Relaxed crystal structures

Eu3Zn2Sb4 (C2/m), relaxed in r2SCAN+rVV10:
{"group": "C2/m", "cell": {"a": 16.483, "b": 4.541, "c": 7.178, "beta": 112.47}, "sites": [["Eu", "2a", 0, 0, 0], ["Eu", "4i", 0.1384, 0, 0.6022], ["Zn", "4i", 0.333, 0, 0.0226], ["Sb", "4i", 0.2093, 0, 0.2065], ["Sb", "4i", 0.4988, 0, 0.6999]]}

Ti5ZnSb3 (P63/mcm), relaxed in r2SCAN+rVV10:
{"group": "P6_3/mcm", "cell": {"a": 8.142, "c": 5.49}, "sites": [["Ti", "4d", "1/3", "2/3", 0], ["Ti", "6g", 0.2705, 0, 0.25], ["Sb", "6g", 0.6162, 0, 0.25], ["Zn", "2b", 0, 0, 0]]}

Sc2Ni3ZnSb3 (Imm2), relaxed in r2SCAN+rVV10:
{"group": "Imm2", "cell": {"a": 4.248, "b": 12.782, "c": 6.009}, "sites": [["Zn", "2a", 0, 0, 0], ["Sc", "4d", 0, 0.3329, 0.0007], ["Sb", "2a", 0, 0, 0.5054], ["Sb", "4d", 0, 0.3354, 0.5], ["Ni", "2b", 0, 0.5, 0.2576], ["Ni", "4d", 0, 0.1626, 0.2463]]}

Sc2Ni3ZnSb3 (P3m1), relaxed in r2SCAN+rVV10:
{"group": "P3m1", "cell": {"a": 4.243, "c": 10.431}, "sites": [["Zn", "1a", 0, 0, 0], ["Sc", "1c", "2/3", "1/3", 0.3309], ["Sc", "1b", "1/3", "2/3", 0.6661], ["Sb", "1a", 0, 0, 0.4983], ["Sb", "1c", "2/3", "1/3", 0.8385], ["Sb", "1b", "1/3", "2/3", 0.1635], ["Ni", "1a", 0, 0, 0.243], ["Ni", "1c", "2/3", "1/3", 0.5846], ["Ni", "1b", "1/3", "2/3", 0.9188]]}

ScZrCoNi2ZnSb3 (P3m1), relaxed in r2SCAN+rVV10:
{"group": "P3m1", "cell": {"a": 4.238, "c": 10.453}, "sites": [["Zn", "1a", 0, 0, 0], ["Sc", "1c", "2/3", "1/3", 0.3302], ["Zr", "1b", "1/3", "2/3", 0.661], ["Sb", "1a", 0, 0, 0.4942], ["Sb", "1c", "2/3", "1/3", 0.8362], ["Sb", "1b", "1/3", "2/3", 0.1605], ["Ni", "1a", 0, 0, 0.2404], ["Co", "1c", "2/3", "1/3", 0.5839], ["Ni", "1b", "1/3", "2/3", 0.9156]]}

MgZrNi3ZnSb3 (Cm), relaxed in r2SCAN+rVV10:
{"group": "Im", "cell": {"a": 12.805, "b": 4.227, "c": 6.015, "beta": 90.04}, "sites": [["Zn", "2a", 0, 0, 0], ["Zr", "2a", 0.3344, 0, 0.0012], ["Mg", "2a", 0.6688, 0, -0.0002], ["Sb", "2a", 0.0056, 0, 0.5025], ["Sb", "2a", 0.3348, 0, 0.5001], ["Sb", "2a", 0.6631, 0, 0.4979], ["Ni", "2a", 0.4986, 0, 0.255], ["Ni", "2a", 0.1664, 0, 0.2396], ["Ni", "2a", 0.8388, 0, 0.2519]]}

Sc2Zr3ZnSb3 (P63/mcm), relaxed in r2SCAN+rVV10:
{"group": "P6_3/mcm", "cell": {"a": 8.602, "c": 5.848}, "sites": [["Sc", "4d", "1/3", "2/3", 0], ["Zr", "6g", 0.2646, 0, 0.25], ["Sb", "6g", 0.6124, 0, 0.25], ["Zn", "2b", 0, 0, 0]]}

Zr3Ti2ZnSb3 (P63/mcm), relaxed in r2SCAN+rVV10:
{"group": "P6_3/mcm", "cell": {"a": 8.468, "c": 5.668}, "sites": [["Ti", "4d", "1/3", "2/3", 0], ["Zr", "6g", 0.2682, 0, 0.25], ["Sb", "6g", 0.6103, 0, 0.25], ["Zn", "2b", 0, 0, 0]]}

Sc3Zr2ZnSb3 (P63/mcm), relaxed in r2SCAN+rVV10:
{"group": "P6_3/mcm", "cell": {"a": 8.626, "c": 5.844}, "sites": [["Zr", "4d", "1/3", "2/3", 0], ["Sc", "6g", 0.2732, 0, 0.25], ["Sb", "6g", 0.6208, 0, 0.25], ["Zn", "2b", 0, 0, 0]]}

Zr4TiZnSb2 (I4/mcm), relaxed in r2SCAN:
{"group": "I4/mcm", "cell": {"a": 10.998, "c": 5.43}, "sites": [["Zn", "4a", 0, 0, 0.25], ["Ti", "4b", 0, 0.5, 0.25], ["Sb", "8h", 0.1562, 0.6562, 0], ["Zr", "16k", 0.0798, 0.2154, 0]]}

ScZr4ZnSb2 (I4/mcm), relaxed in r2SCAN+rVV10:
{"group": "I4/mcm", "cell": {"a": 11.05, "c": 5.532}, "sites": [["Zn", "4a", 0, 0, 0.25], ["Sc", "4b", 0, 0.5, 0.25], ["Sb", "8h", 0.1607, 0.6607, 0], ["Zr", "16k", 0.0782, 0.2132, 0]]}

Zr8TiNbZn2Sb4 (I-42m), relaxed in r2SCAN:
{"group": "I-42m", "cell": {"a": 10.997, "c": 5.452}, "sites": [["Ti", "2a", 0, 0, 0], ["Nb", "2b", 0, 0, 0.5], ["Zn", "4c", 0, 0.5, 0], ["Sb", "8i", 0.1581, 0.1581, 0.754], ["Zr", "16j", 0.0786, 0.7158, 0.7487]]}

Zr8TiNbZn2Sb4 (I-42m), relaxed in r2SCAN+rVV10:
{"group": "I-42m", "cell": {"a": 10.966, "c": 5.43}, "sites": [["Ti", "2a", 0, 0, 0], ["Nb", "2b", 0, 0, 0.5], ["Zn", "4c", 0, 0.5, 0], ["Sb", "8i", 0.1582, 0.1582, 0.7541], ["Zr", "16j", 0.0786, 0.7158, 0.7487]]}

Zr8TiNbZn2Sb4 (P42/mcm), relaxed in r2SCAN+rVV10:
{"group": "P4_2/mcm", "cell": {"a": 10.962, "c": 5.44}, "sites": [["Ti", "2b", 0, 0, 0.25], ["Nb", "2d", 0.5, 0.5, 0.25], ["Zn", "4e", 0, 0.5, 0.25], ["Sb", "4i", 0.1572, 0.1572, 0], ["Sb", "4j", 0.6599, 0.6599, 0.5], ["Zr", "8n", 0.0784, 0.7153, 0], ["Zr", "8n", 0.4219, 0.2162, 0]]}

Zr8TiNbZn2Sb4 (C2), relaxed in r2SCAN+rVV10:
{"group": "C2", "cell": {"a": 8.371, "b": 14.168, "c": 5.614, "beta": 90.34}, "sites": [["Zr", "2a", 0, 0, 0], ["Zr", "2b", 0, 0.6718, 0.5], ["Zr", "4c", 0.127, 0.2168, 0.7449], ["Zr", "4c", 0.129, 0.4539, 0.7452], ["Zr", "4c", 0.2269, 0.8365, 0.7444], ["Ti", "2a", 0, 0.6726, 0], ["Nb", "2b", 0, 0.0007, 0.5], ["Zn", "4c", 0.1068, 0.8349, 0.245], ["Sb", "4c", 0.1922, 0.5315, 0.2469], ["Sb", "4c", 0.1956, 0.1414, 0.2471]]}
